Relaxed structures: LiCdInSe3

In LiCdInSe3, a fraction x of the Cd atoms was replaced by Zn. Every composition used one cell of 12 atoms with 2 of these sites, and the atoms and the lattice relaxed.

LiCdInSe3 (started in P1), relaxed in r2SCAN+D3(BJ)-ATM (our DFT code):
{"group": "Cm", "cell": {"a": 14.015, "b": 4.216, "c": 5.978, "beta": 115.13}, "sites": [["Cd", "2a", 0.3383, 0, 0.3202], ["In", "2a", 0.1631, 0.5, 0.6341], ["Li", "2a", 0.4997, 0.5, 0.9978], ["Se", "2a", 0.0023, 0.5, 0.22], ["Se", "2a", 0.1611, 0, 0.8977], ["Se", "2a", 0.3377, 0.5, 0.5871]]}

LiCdInSe3 (P1), relaxed in PBEsol+D3(BJ) (SIESTA):
12
Lattice="-7.2019 0.0215 0.0242 -1.1561 -4.7318 -5.2868 3.5809 -3.3042 5.2867" pbc="T T T"
Li -8.346 -4.708 -5.256
Se -4.869 -3.658 -2.149
In -2.408 -2.917 -1.927
Se -1.114 -4.718 -0.507
Se -2.326 -0.7 -0.506
Li -5.978 -3.994 0.03
Se 2.298 -5.883 1.101
Se 1.086 -1.865 1.101
Cd -2.495 -5.135 1.71
Cd -3.708 -1.117 1.71
Se -2.501 -2.945 3.138
In -0.04 -2.203 3.36

Li2ZnCdIn2Se6 (P1), relaxed in PBEsol (our DFT code):
12
Lattice="-7.2124 -0.0053 0.0003 -1.193 -4.7056 -5.3212 3.5917 -3.262 5.3223" pbc="T T T"
Se -4.892 -3.541 -2.291
In -2.404 -2.891 -1.943
Se -2.355 -0.697 -0.504
Se -1.254 -4.735 -0.437
Li -4.787 -7.931 -0.014
Li -6.004 -4.022 -0.035
Se -4.737 -5.781 1.205
Se 1.052 -1.853 1.157
Zn -2.474 -5.098 1.708
Cd -3.744 -1.126 1.72
Se -2.512 -3.042 3.042
In -0.097 -2.209 3.394

Li2ZnCdIn2Se6 (P1), relaxed in r2SCAN (our DFT code):
12
Lattice="-7.2652 -0.0086 -0.0033 -1.2066 -4.7343 -5.3641 3.6192 -3.2792 5.3659" pbc="T T T"
Se -4.915 -3.558 -2.315
In -2.422 -2.909 -1.962
Se -1.28 -4.767 -0.451
Se -2.386 -0.706 -0.522
Li -4.83 -7.986 -0.025
Li -6.05 -4.043 -0.04
Se -4.774 -5.821 1.224
Se 1.059 -1.861 1.185
Zn -2.497 -5.131 1.724
Cd -3.771 -1.135 1.735
Se -2.514 -3.058 3.061
In -0.096 -2.221 3.422

Li2ZnCdIn2Se6 (P1), relaxed in r2SCAN+D3(BJ)-ATM (our DFT code):
12
Lattice="-7.226 -0.0062 0.0008 -1.1955 -4.7124 -5.3274 3.5978 -3.2671 5.3292" pbc="T T T"
Se -4.891 -3.542 -2.288
In -2.404 -2.894 -1.947
Se -2.362 -0.698 -0.511
Se -1.259 -4.743 -0.443
Li -4.802 -7.948 -0.019
Li -6.017 -4.027 -0.038
Se -4.75 -5.794 1.206
Se 1.047 -1.857 1.163
Zn -2.483 -5.108 1.714
Cd -3.756 -1.13 1.727
Se -2.508 -3.047 3.052
In -0.095 -2.211 3.4

Li2ZnCdIn2Se6 (P1), relaxed in sX-LDA (VASP):
12
Lattice="-7.1566 0.005 -0.0018 -1.1787 -4.6696 -5.2754 3.5701 -3.237 5.2717" pbc="T T T"
Se -4.843 -3.518 -2.239
In -2.377 -2.866 -1.931
Se -1.214 -4.688 -0.455
Se -2.324 -0.686 -0.515
Li -4.749 -7.872 -0.027
Li -5.953 -3.965 -0.029
Se 1.034 -1.836 1.13
Se -4.727 -5.739 1.162
Zn -2.458 -5.059 1.693
Cd -3.712 -1.113 1.705
Se -2.478 -3.002 3.041
In -0.08 -2.184 3.36

Li2ZnCdIn2Se6 (P1), relaxed in PBEsol+D3(BJ) (SIESTA):
12
Lattice="-7.1257 0.0148 0.0252 -1.1473 -4.677 -5.2105 3.5393 -3.2662 5.2136" pbc="T T T"
Se -4.839 -3.518 -2.202
In -2.35 -2.866 -1.889
Se -2.289 -0.669 -0.461
Se -1.181 -4.703 -0.401
Li -4.698 -7.879 0.03
Li -5.915 -3.998 -0.011
Se 1.02 -1.864 1.07
Se -4.684 -5.747 1.154
Zn -2.437 -5.075 1.692
Cd -3.716 -1.117 1.711
Se -2.516 -3.035 3.022
In -0.097 -2.202 3.327

LiZnInSe3 (P1), relaxed in HSE06 (our DFT code):
12
Lattice="-7.1813 -0.0104 -0.0151 -1.2027 -4.6726 -5.3278 3.5853 -3.2289 5.3279" pbc="T T T"
Se -4.896 -3.631 -2.366
In -2.45 -2.894 -1.936
Se -1.245 -4.686 -0.439
Se -2.436 -0.735 -0.439
Li -5.966 -3.954 -0.059
Se -4.775 -5.749 1.202
Se -5.966 -1.798 1.202
Zn -2.5 -5.064 1.71
Zn -3.691 -1.113 1.71
Se -2.502 -2.909 2.961
In -0.056 -2.172 3.392
Li -3.572 -3.232 5.269

LiZnInSe3 (started in P1), relaxed in PBEsol (our DFT code):
{"group": "Cm", "cell": {"a": 13.641, "b": 4.092, "c": 5.833, "beta": 115.27}, "sites": [["In", "2a", 0.1657, 0.5, 0.6378], ["Li", "2a", 0.4966, 0.5, 0.9915], ["Se", "2a", 0.1701, 0, 0.9233], ["Se", "2a", 0.3381, 0.5, 0.5569], ["Se", "2a", 0.4932, 0, 0.2254], ["Zn", "2a", 0.3387, 0, 0.3222]]}

LiZnInSe3 (started in P1), relaxed in r2SCAN (our DFT code):
{"group": "Cm", "cell": {"a": 13.727, "b": 4.116, "c": 5.875, "beta": 115.28}, "sites": [["In", "2a", 0.1655, 0.5, 0.6378], ["Li", "2a", 0.4965, 0.5, 0.991], ["Se", "2a", 0.1706, 0, 0.9214], ["Se", "2a", 0.3369, 0.5, 0.556], ["Se", "2a", 0.4937, 0, 0.228], ["Zn", "2a", 0.3389, 0, 0.3227]]}

LiZnInSe3 (started in P1), relaxed in r2SCAN+D3(BJ)-ATM (our DFT code):
{"group": "Cm", "cell": {"a": 13.652, "b": 4.098, "c": 5.837, "beta": 115.26}, "sites": [["In", "2a", 0.1654, 0.5, 0.6378], ["Li", "2a", 0.4966, 0.5, 0.9909], ["Se", "2a", 0.17, 0, 0.9223], ["Se", "2a", 0.3377, 0.5, 0.5576], ["Se", "2a", 0.4935, 0, 0.2255], ["Zn", "2a", 0.339, 0, 0.3229]]}

LiZnInSe3 (P1), relaxed in sX-LDA (VASP):
12
Lattice="-7.0695 0.0024 -0.0107 -1.1726 -4.6093 -5.2298 3.5321 -3.1906 5.2264" pbc="T T T"
Se -4.825 -3.581 -2.29
In -2.4 -2.849 -1.9
Se -1.184 -4.61 -0.427
Se -2.363 -0.71 -0.426
Li -5.869 -3.89 -0.051
Se -4.711 -5.668 1.141
Se -5.891 -1.768 1.143
Zn -2.457 -4.995 1.68
Zn -3.637 -1.095 1.682
Se -2.472 -2.872 2.938
In -0.047 -2.14 3.328
Li -3.517 -3.18 5.177
